Relaxed crystal structures

YInTe2 (R-3m), relaxed in r2SCAN+rVV10:
{"group": "R-3m", "cell": {"a": 4.377, "c": 24.05}, "sites": [["Y", "3a", 0, 0, 0], ["In", "3b", 0, 0, 0.5], ["Te", "6c", 0, 0, 0.2595]]}

In5SnSb3Te (C2221), relaxed in r2SCAN+rVV10:
{"group": "C222_1", "cell": {"a": 6.502, "b": 32.931, "c": 6.564}, "sites": [["In", "4a", 0.2285, 0, 0], ["In", "8c", 0.7637, 0.1017, 0.0085], ["In", "8c", 0.249, 0.2006, 0.0045], ["Sn", "4b", 0, 0.0508, 0.25], ["Te", "4b", 0, 0.4489, 0.25], ["Sb", "4b", 0, 0.8481, 0.25], ["Sb", "4b", 0, 0.6504, 0.25], ["Sb", "4b", 0, 0.251, 0.25]]}
